Relaxed structures: amorphous Sb55Ga11Se18Te16

A learned potential made each cell by melting and quenching, and DFT then relaxed it at 0 K.

A cell of the glass, with its volume free (11 Ga, 55 Sb, 18 Se and 16 Te atoms), relaxed in r2SCAN+rVV10:
100
Lattice="14.6607 0 0 0 14.6607 0 0 0 14.6607" pbc="T T T"
Se 6.726 10.048 0.036
Sb 10.305 0.33 0.113
Te 8.8 6.995 0.168
Se 9.922 11.51 0.258
Sb 12.306 6.492 0.515
Te 2.898 2.012 0.584
Te 7.684 2.713 0.656
Ga 5.912 12.11 1.045
Sb 0.897 8.669 1.085
Se 3.472 11.909 1.195
Se 11.42 4.239 1.639
Ga 8.935 4.772 1.645
Sb 14.054 0.25 1.8
Sb 2.024 4.73 1.838
Sb 13.221 10.493 2.172
Ga 8.028 7.767 2.638
Te 5.461 8.43 2.592
Sb 6.077 1.561 2.704
Sb 11.351 0.737 2.811
Sb 0.411 12.522 3.146
Se 9.618 9.426 3.241
Te 1.925 7.342 3.302
Se 6.634 12.477 3.282
Sb 0.245 3.209 3.49
Sb 4.674 3.923 3.715
Sb 11.242 12.652 3.65
Se 8.275 5.636 3.783
Sb 12.463 6.731 4.125
Ga 5.707 10.549 4.292
Te 3.15 14.56 4.397
Se 7.966 1.868 4.548
Te 13.38 9.334 4.78
Te 3.064 10.899 4.949
Sb 2.524 2.527 5.173
Sb 5.498 7.064 5.152
Sb 0.063 5.426 5.358
Sb 8.995 12.68 5.52
Sb 13.424 12.699 5.537
Te 13.359 0.854 5.695
Sb 9.511 9.73 5.823
Sb 6.179 3.046 6.036
Sb 10.34 6.42 6.123
Sb 10.875 3.51 6.18
Sb 3.088 8.417 6.341
Sb 6.71 9.34 6.431
Ga 3.358 13.087 6.643
Te 7.065 5.459 7.359
Se 5.801 12.862 7.356
Se 10.223 13.824 7.549
Sb 13.346 4.076 7.554
Sb 0.376 8.398 7.556
Se 3.223 5.369 7.662
Sb 6.892 0.634 8.008
Sb 0.192 1.593 7.955
Sb 4.067 1.338 8.244
Sb 1.346 12.87 8.422
Te 11.851 6.906 8.551
Sb 9.459 2.946 8.656
Sb 4.204 9.677 8.697
Sb 1.115 6.049 9.12
Se 12.154 10.962 9.081
Se 8.187 10.718 9.286
Ga 10.041 12.209 9.304
Sb 4.598 3.862 9.427
Sb 1.443 10.173 9.575
Sb 8.902 5.553 9.718
Ga 6.539 12.375 9.731
Sb 13.024 0.218 9.807
Sb 4.935 7.111 9.79
Ga 11.55 8.938 10.19
Sb 2.433 0.193 10.297
Te 7.365 0.024 10.714
Sb 11.278 2.242 10.766
Sb 13.368 4.192 11.031
Te 4.533 11.676 11.317
Sb 2.497 3.904 11.441
Sb 2.607 6.803 11.469
Se 10.404 13.212 11.515
Te 13.58 8.028 11.684
Se 6.384 8.266 11.742
Sb 12.723 11.915 11.747
Te 7.569 4.242 11.819
Se 9.87 9.146 11.933
Sb 14.479 0.446 12.336
Sb 11.561 6.051 12.308
Sb 4.3 14.292 12.495
Se 1.151 11.29 12.956
Sb 8.22 11.727 12.991
Ga 6.763 6.317 13.215
Ga 4.876 9.618 13.179
Sb 4.585 3.261 13.408
Sb 13.982 2.978 13.559
Sb 11.661 9.971 13.646
Sb 11.104 2.948 13.841
Sb 2.002 13.497 14.124
Se 6.891 13.741 14.245
Sb 12.802 13.658 14.214
Ga 2.743 10.023 14.336
Sb 0.421 6.065 14.436
Te 4.647 5.833 14.638

A cell of the glass, with its volume free (11 Ga, 55 Sb, 18 Se and 16 Te atoms), relaxed in r2SCAN+rVV10:
100
Lattice="14.6937 0 0 0 14.6937 0 0 0 14.6937" pbc="T T T"
Te 6.248 10.625 0.399
Te 0.911 4.457 0.498
Se 9.312 7.568 0.591
Sb 2.416 13.267 0.734
Sb 0.214 11.104 0.771
Sb 11.072 14.047 0.859
Sb 13.488 8.527 1.107
Sb 3.834 1.351 1.226
Sb 6.025 3.341 1.55
Sb 12.052 5.197 1.533
Ga 8.302 9.552 1.746
Sb 9.137 5.017 1.809
Se 10.176 11.053 1.789
Ga 12.399 2.57 1.919
Se 5.425 6.879 1.914
Te 0.089 1.18 2.442
Se 6.719 13.757 2.717
Se 3.855 10.557 2.876
Sb 2.407 4.451 2.973
Te 8.948 1.986 3.184
Sb 12.584 14.035 3.348
Ga 5.199 8.56 3.602
Te 14.338 11.095 3.556
Sb 1.761 7.226 3.652
Ga 5.1 12.433 3.863
Sb 10.839 8.197 4.191
Te 7.521 9.56 4.212
Sb 11.489 1.819 4.289
Se 2.971 13.696 4.339
Sb 0.157 3.299 4.435
Sb 12.555 5.919 4.422
Ga 2.087 11.395 4.409
Sb 8.812 6.173 4.471
Sb 7.877 14.532 4.951
Te 10.752 12.19 5.132
Sb 4.96 4.474 5.3
Se 3.839 7.438 5.263
Sb 5.691 1.604 5.871
Sb 10.629 4.441 6.006
Sb 0.193 6.611 6.018
Sb 2.028 2.062 6.152
Te 6.059 12.234 6.294
Ga 4.215 14.134 6.443
Se 14.222 13.855 6.672
Sb 14.091 9.333 6.776
Te 2.229 10.389 6.817
Sb 11.08 8.456 7
Sb 7.143 5.007 7.218
Ga 11.952 13.211 7.247
Sb 2.93 4.484 7.348
Se 5.614 8.777 7.428
Sb 9.411 10.732 7.439
Te 10.064 0.4 7.667
Se 13.156 3.051 7.675
Ga 1.147 12.535 7.93
Sb 10.041 6.092 8.33
Sb 0.439 1.522 8.501
Sb 6.492 2.462 8.512
Se 2.957 14.029 8.452
Sb 5.674 6.711 9.018
Sb 7.479 9.06 9.233
Te 11.571 11.471 9.184
Se 4.078 3.076 9.252
Sb 10.902 2.339 9.527
Sb 0.001 4.368 9.459
Sb 14.257 8.957 9.645
Sb 6.273 13.667 9.819
Sb 2.451 8.404 10.199
Sb 12.107 6.511 10.338
Te 0.227 11.777 10.293
Sb 9.024 13.744 10.703
Sb 5.776 10.96 10.785
Te 12.788 0.797 10.951
Se 9.067 1.53 11.339
Te 2.449 5.79 11.313
Te 10.279 8.51 11.379
Sb 2.17 14.022 11.56
Sb 4.921 0.644 11.832
Sb 13.879 3.137 11.993
Sb 6.514 3.231 12.105
Se 9.038 4.782 12.344
Se 6.3 7.602 12.49
Sb 1.69 9.964 12.556
Sb 7.853 10.667 12.752
Sb 11.727 5.034 12.887
Ga 8.635 7.083 12.923
Sb 3.643 12.048 13.026
Te 13.906 7.516 13.17
Se 8.518 13.137 13.24
Sb 2.691 2.669 13.654
Ga 1.622 6.529 13.665
Sb 0.632 0.191 13.92
Sb 12.956 12.546 13.912
Sb 4.826 4.651 14.013
Sb 7.75 1.936 14.417
Sb 5.848 14.457 14.399
Se 11.662 1.686 14.539
Se 2.84 8.453 14.529
Sb 11.389 10.011 14.459
Ga 5.325 8.148 14.606

A cell of the glass, with its volume free (11 Ga, 55 Sb, 18 Se and 16 Te atoms), relaxed in r2SCAN+rVV10:
100
Lattice="14.6254 0 0 0 14.6254 0 0 0 14.6254" pbc="T T T"
Sb 6.269 7.245 0.587
Sb 10.734 14.342 0.597
Ga 5.692 14.492 0.602
Sb 1.506 6.718 0.685
Sb 12.237 7.227 0.724
Te 5.837 2.425 1.147
Se 8.09 9.07 1.088
Sb 8.772 5.224 1.42
Ga 13.354 11.713 1.412
Te 13.558 14.393 1.384
Se 7.661 13.347 1.467
Sb 13.958 4.996 1.602
Se 11.052 11.298 1.839
Se 3.998 13.167 1.861
Sb 6.049 11.338 1.984
Se 4.452 8.393 2.209
Sb 10.928 3.457 2.291
Se 1.972 2.779 2.63
Sb 14.612 8.121 2.718
Ga 3.139 6.252 2.78
Sb 10.138 7.345 2.848
Te 0.796 10.937 2.892
Ga 4.277 2.765 3.234
Te 9.902 1.113 3.547
Se 5.072 4.991 3.629
Ga 12.403 0.293 3.75
Ga 10.962 11.415 4.2
Ga 3.778 13.733 4.255
Sb 7.319 7.828 4.629
Se 5.207 1.021 4.725
Ga 1.261 1.676 4.652
Se 13.498 2.29 4.653
Sb 3.056 8.931 4.83
Se 8.689 11.732 4.757
Se 1.485 13.953 4.825
Te 11.062 5.585 4.928
Sb 1.417 6.574 4.859
Se 12.206 9.424 4.861
Se 4.793 11.744 5.138
Ga 14.028 11.1 5.194
Se 12.438 13.063 5.341
Sb 7.683 3.537 5.605
Se 5.105 7.825 6.293
Se 2.181 2.846 6.54
Sb 3.731 5.359 6.487
Sb 8.712 6.065 6.468
Sb 8.164 9.89 6.482
Ga 4.278 1.682 6.932
Ga 12.605 2.435 6.949
Te 1.368 10.426 6.888
Sb 10.759 8.733 7.15
Sb 9.904 2.52 7.214
Sb 8.63 14.589 7.181
Sb 5.682 12.392 7.534
Sb 5.819 3.691 7.837
Sb 0.124 8.025 7.825
Te 13.688 4.636 7.946
Sb 11.989 11.089 8.197
Te 3.743 14.231 8.439
Te 13.14 0.385 8.512
Sb 4.243 10.122 8.679
Sb 2.771 6.881 8.98
Sb 10.376 13.332 9.122
Sb 7.315 1.058 9.555
Sb 1.086 2.741 9.844
Sb 8.841 3.611 9.756
Sb 6.669 8.924 9.772
Sb 10.508 7.442 9.943
Sb 0.533 11.889 9.937
Te 5.637 6.213 10.192
Te 7.981 11.879 10.159
Sb 12.14 4.609 10.325
Sb 14.32 9.101 10.526
Sb 11.562 9.93 10.787
Sb 9.833 1.2 11.019
Sb 13.23 1.853 11.016
Sb 3.228 11.555 10.955
Sb 1.929 5.155 11.223
Se 2.134 1.051 11.665
Sb 4.711 2.273 11.659
Sb 2.584 8.877 11.858
Sb 13.985 6.085 12.072
Sb 8.729 7.448 12.194
Sb 5.428 8.263 12.325
Te 7.215 3.973 12.436
Sb 14.121 12.836 12.461
Te 5.478 14.321 12.619
Se 10.854 13.154 12.838
Sb 8.335 12.187 12.987
Sb 8.365 1.625 13.47
Sb 9.77 9.689 13.647
Sb 14.039 3.568 13.698
Sb 10.41 5.597 13.692
Te 13.837 10.298 13.857
Te 5.229 10.939 13.913
Te 1.909 12.985 13.888
Sb 3.918 3.753 13.991
Sb 1.762 1.84 14.231
Sb 11.05 2.439 14.197
Sb 2.236 10.202 14.456

A cell of the glass, with its volume free (11 Ga, 55 Sb, 18 Se and 16 Te atoms), relaxed in r2SCAN+rVV10:
100
Lattice="14.6462 0 0 0 14.6462 0 0 0 14.6462" pbc="T T T"
Sb 8.871 6.229 0.126
Se 11.914 3.714 0.287
Sb 7.374 10.299 0.56
Te 5.641 4.339 0.725
Se 1.186 3.021 0.79
Te 5.151 8.507 0.835
Te 4.282 12.778 0.764
Sb 8.855 13.135 0.927
Sb 4.788 0.923 1.066
Ga 14.151 13.524 1.13
Ga 14.135 4.657 1.237
Sb 11.146 7.64 1.248
Te 13.244 11.051 1.158
Sb 6.921 6.38 2.22
Se 12.37 0.147 2.292
Se 2.289 10.071 2.5
Sb 9.121 0.884 2.579
Sb 9.338 9.505 2.571
Sb 6.179 11.908 2.65
Se 1.487 14.024 2.589
Sb 10.967 11.998 2.661
Te 9.008 4.368 2.86
Se 2.656 6.065 2.953
Se 13.744 8.085 3.176
Sb 6.376 0.543 3.478
Sb 0.011 1.538 3.521
Sb 12.845 4.113 3.511
Sb 10.906 6.231 3.736
Ga 1.452 7.98 3.677
Sb 4.617 9.715 3.687
Ga 1.819 12.002 4.014
Te 6.088 3.2 4.529
Se 2.258 2.367 4.694
Ga 2.013 4.744 4.848
Te 13.987 11.877 4.931
Se 9.517 14.227 4.852
Ga 13.835 9.23 5.259
Sb 8.013 10.166 5.257
Te 3.976 12.151 5.413
Te 14.149 5.416 5.613
Se 13.501 0.878 5.806
Sb 5.8 6.496 5.906
Sb 10.749 11.139 5.874
Ga 11.08 0.989 5.993
Se 1.358 8.535 6.025
Se 10.178 3.377 6.119
Sb 8.488 7.577 6.341
Se 11.755 8.814 6.418
Ga 7.683 2.939 6.621
Sb 4.417 1.24 6.657
Se 2.975 5.455 6.94
Sb 14.385 3.297 7.628
Sb 14.388 12.691 7.637
Sb 4.375 8.544 7.651
Ga 4.21 3.602 7.837
Te 7.027 0.838 7.945
Se 6.509 4.809 7.884
Te 7.19 11.638 7.995
Se 2.868 14.553 8.365
Sb 11.569 3.431 8.452
Te 11.095 0.519 8.602
Sb 11.673 12.082 8.555
Sb 7.209 8.782 8.686
Sb 4.394 11.321 8.745
Sb 0.885 10.293 8.77
Sb 12.234 6.668 9.216
Sb 0.305 5.627 9.392
Sb 12.892 9.596 9.702
Ga 2.286 1.404 10.13
Se 3.458 3.487 10.132
Sb 4.192 7.22 10.202
Se 14.476 1.679 10.278
Sb 8.608 6.276 10.612
Sb 1.747 12.253 10.764
Sb 8.811 12.835 10.923
Te 9.464 10.06 11
Sb 5.483 0.704 11.308
Sb 1.668 7.983 11.35
Sb 5.16 9.799 11.28
Sb 7.154 3.864 11.383
Sb 14.493 3.898 11.63
Sb 13.643 12.956 11.56
Te 10.354 2.154 11.767
Sb 11.158 6.613 11.87
Sb 6.277 12.741 12.294
Te 2.927 0.324 12.515
Ga 11.931 4.149 12.536
Sb 13.572 10.21 12.46
Sb 5.382 5.672 12.783
Sb 7.39 7.762 12.788
Sb 2.668 10.353 12.758
Sb 2.312 3.774 13.216
Sb 10.567 13.062 13.266
Sb 14.43 0.281 13.548
Sb 10.885 10.198 13.516
Sb 6.948 0.598 13.808
Sb 8.516 3.254 13.846
Sb 2.259 6.625 13.833
Te 14.125 6.751 14.343
Sb 11.727 1.058 14.414

A cell of the glass, with its volume free (11 Ga, 55 Sb, 18 Se and 16 Te atoms), relaxed in r2SCAN+rVV10:
100
Lattice="14.6043 0 0 0 14.6043 0 0 0 14.6043" pbc="T T T"
Sb 5.871 10.186 0.075
Sb 2.86 11.967 0.112
Sb 6.751 1.813 0.191
Sb 14.136 5.783 0.387
Te 8.553 6.397 0.36
Sb 5.583 13.153 0.352
Te 0.393 9.757 1.072
Sb 4.135 2.208 1.315
Te 1.181 14.286 1.334
Sb 6.003 6.986 1.569
Se 8.69 10.321 1.663
Te 12.072 12.396 2.003
Sb 12.051 3.748 2.267
Sb 4.305 10.932 2.409
Sb 7.84 3.098 2.543
Te 11.934 7.66 2.671
Sb 9.817 5.695 2.817
Sb 5.31 4.361 3.017
Sb 8.137 12.543 3.025
Sb 4.523 14.492 3.011
Sb 0.449 1.878 3.056
Te 3.349 8.302 3.196
Sb 0.071 12.48 3.219
Te 11.085 1.333 3.398
Te 1.331 5.518 3.736
Sb 7.534 8.069 3.839
Sb 11.121 10.313 4.09
Sb 7.012 0.84 4.202
Sb 13.454 0.156 4.745
Sb 13.512 4.204 4.736
Sb 2.784 1.778 4.788
Sb 6.58 10.792 4.786
Sb 0.259 8.234 4.913
Te 10.003 12.862 5.282
Sb 12.447 6.775 5.5
Te 2.45 12.146 5.468
Sb 5.805 6.567 5.593
Sb 8.316 4.216 5.842
Sb 4.068 8.88 5.882
Sb 2.749 4.483 5.981
Te 13.324 10.582 6.099
Sb 6 2.479 6.395
Te 9.832 8.72 6.464
Sb 11.082 3.531 6.709
Sb 4.826 12.948 6.836
Sb 1.167 0.749 6.931
Sb 8.398 11.106 7.109
Se 11.545 1.075 7.379
Sb 1.786 7.823 7.353
Sb 8.161 1.039 7.636
Sb 0.535 3.552 7.653
Sb 7.675 6.316 7.76
Ga 11.948 9.206 8.015
Sb 1.574 10.645 8.186
Sb 3.669 0.483 8.438
Se 6.353 9.523 8.623
Te 13.025 6.879 8.682
Ga 4.312 11.033 8.702
Sb 5.595 4.879 9.188
Te 7.046 13.588 9.21
Sb 10.825 4.876 9.265
Se 14.139 13.973 9.415
Se 11.503 11.122 9.54
Ga 12.299 0.98 9.635
Se 8.509 2.786 9.564
Sb 2.425 3.502 9.867
Sb 4.167 7.362 9.854
Sb 2.351 13.344 10.395
Se 12.619 3.276 10.484
Se 9.509 7.887 10.511
Ga 13.64 11.889 10.607
Se 0.608 10.122 10.672
Ga 7.439 9.067 10.769
Se 10.671 14.386 10.941
Sb 1.933 6.041 11.135
Se 4.564 11.867 11.069
Sb 4.95 1.778 11.214
Ga 10.388 9.935 11.319
Ga 8.884 1.375 11.505
Sb 7.345 5.318 11.487
Sb 0.738 2.189 11.811
Se 8.289 11.094 11.921
Se 5.847 7.595 11.971
Sb 6.867 14.366 11.984
Sb 2.869 0.461 12.711
Sb 3.574 9.983 12.712
Ga 11.673 3.253 12.868
Se 13.593 12.733 12.928
Se 9.317 3.034 13.133
Sb 5.532 3.832 13.136
Ga 11.652 14.249 13.171
Te 11.918 5.786 13.327
Te 0.74 7.93 13.515
Se 11.272 9.6 13.593
Sb 3.186 5.619 13.689
Se 12.78 1.538 14.092
Ga 9.469 11.191 14.16
Sb 1.267 3.557 14.306
Se 9.677 13.554 14.366
Ga 13.016 11.019 14.561

A cell of the glass, with its volume free (11 Ga, 55 Sb, 18 Se and 16 Te atoms), relaxed in r2SCAN+rVV10:
100
Lattice="14.6879 0 0 0 14.6879 0 0 0 14.6879" pbc="T T T"
Sb 11.535 0.533 0.327
Sb 14.331 14.639 0.29
Ga 10.249 11.84 0.444
Se 4.505 7.556 0.542
Se 8.417 10.189 0.659
Ga 8.735 7.708 0.939
Sb 9.335 3.906 1.211
Te 0.637 6.069 1.17
Sb 1.575 1.845 1.35
Te 11.217 7.031 1.448
Sb 3.135 14.097 1.454
Sb 4.373 9.931 1.567
Sb 12.039 3.044 1.728
Sb 7.954 1.377 1.929
Sb 0.755 12.419 1.919
Se 4.036 3.993 2.052
Ga 3.135 6.241 2.056
Te 10.703 13.477 2.445
Te 1.825 9.683 2.789
Te 7.152 6.813 2.874
Sb 13.773 5.717 3.538
Sb 12.304 9.886 3.528
Te 7.247 11.679 3.534
Sb 4.773 14.683 3.756
Ga 1.117 2.143 3.989
Sb 9.302 4.605 4.038
Sb 6.93 2.944 4.147
Sb 5.719 9.079 4.052
Se 13.786 0.852 4.347
Ga 14.56 13.155 4.316
Te 3.104 7.416 4.376
Se 10.316 2.088 4.474
Sb 4.314 4.105 4.645
Se 1.063 4.45 4.744
Sb 9.753 9.041 4.687
Sb 4.152 12.09 4.813
Sb 13.876 8.109 5.223
Sb 12.345 12.105 5.338
Sb 3.185 1.57 5.532
Se 1.802 13.181 5.829
Sb 11.314 6.994 6.065
Sb 7.959 12.633 6.059
Sb 7.047 1.284 6.608
Ga 13.375 1.325 6.717
Te 12.659 3.89 6.654
Sb 6.218 7.222 6.674
Se 2.524 9.67 6.742
Sb 9.836 2.105 7.014
Sb 9.538 10.464 7.166
Sb 8.394 5.333 7.272
Sb 5.485 11.946 7.379
Ga 1.184 11.527 7.504
Sb 0.094 5.424 7.766
Te 13.345 11.107 7.776
Te 11.397 14.607 7.751
Sb 4.757 14.586 8.221
Se 0.495 1.104 8.296
Sb 4.062 6.09 8.336
Sb 6.452 3.498 8.41
Sb 7.44 9.021 8.611
Sb 1.918 3.328 8.695
Sb 1.998 8.078 8.692
Sb 11.537 8.075 8.716
Se 8.313 12.93 9.41
Sb 11.526 3.911 9.572
Sb 9.101 6.815 9.647
Te 1.998 12.956 9.585
Sb 13.212 6.152 10.142
Se 3.436 9.662 10.161
Sb 8.201 2.146 10.29
Sb 13.323 1.637 10.476
Sb 6.551 14.487 10.485
Sb 5.59 6.481 10.725
Sb 0.486 3.755 11.252
Se 14.153 9.714 11.304
Ga 1.587 11.003 11.26
Ga 9.623 12.347 11.304
Se 11.874 13.163 11.259
Te 4.683 3.873 11.426
Se 10.106 9.96 11.485
Se 6.467 10.376 11.711
Ga 12.315 11.055 12.243
Sb 0.253 14.242 12.24
Te 2.897 0.62 12.322
Te 1.725 6.738 12.28
Te 11.226 2.81 12.396
Sb 4.914 12.399 12.359
Sb 4.053 8.39 12.46
Sb 7.138 3.308 12.762
Ga 8.263 9.426 13.04
Sb 2.472 3.21 13.399
Sb 12.107 6.74 13.402
Se 8.084 7.077 13.4
Se 8.946 13.342 13.492
Te 2.589 11.176 13.667
Sb 14.588 8.324 13.807
Sb 13.237 4.105 13.928
Sb 5.887 1.399 14.565
Se 12.403 10.931 14.601
Sb 6.488 13.26 14.635
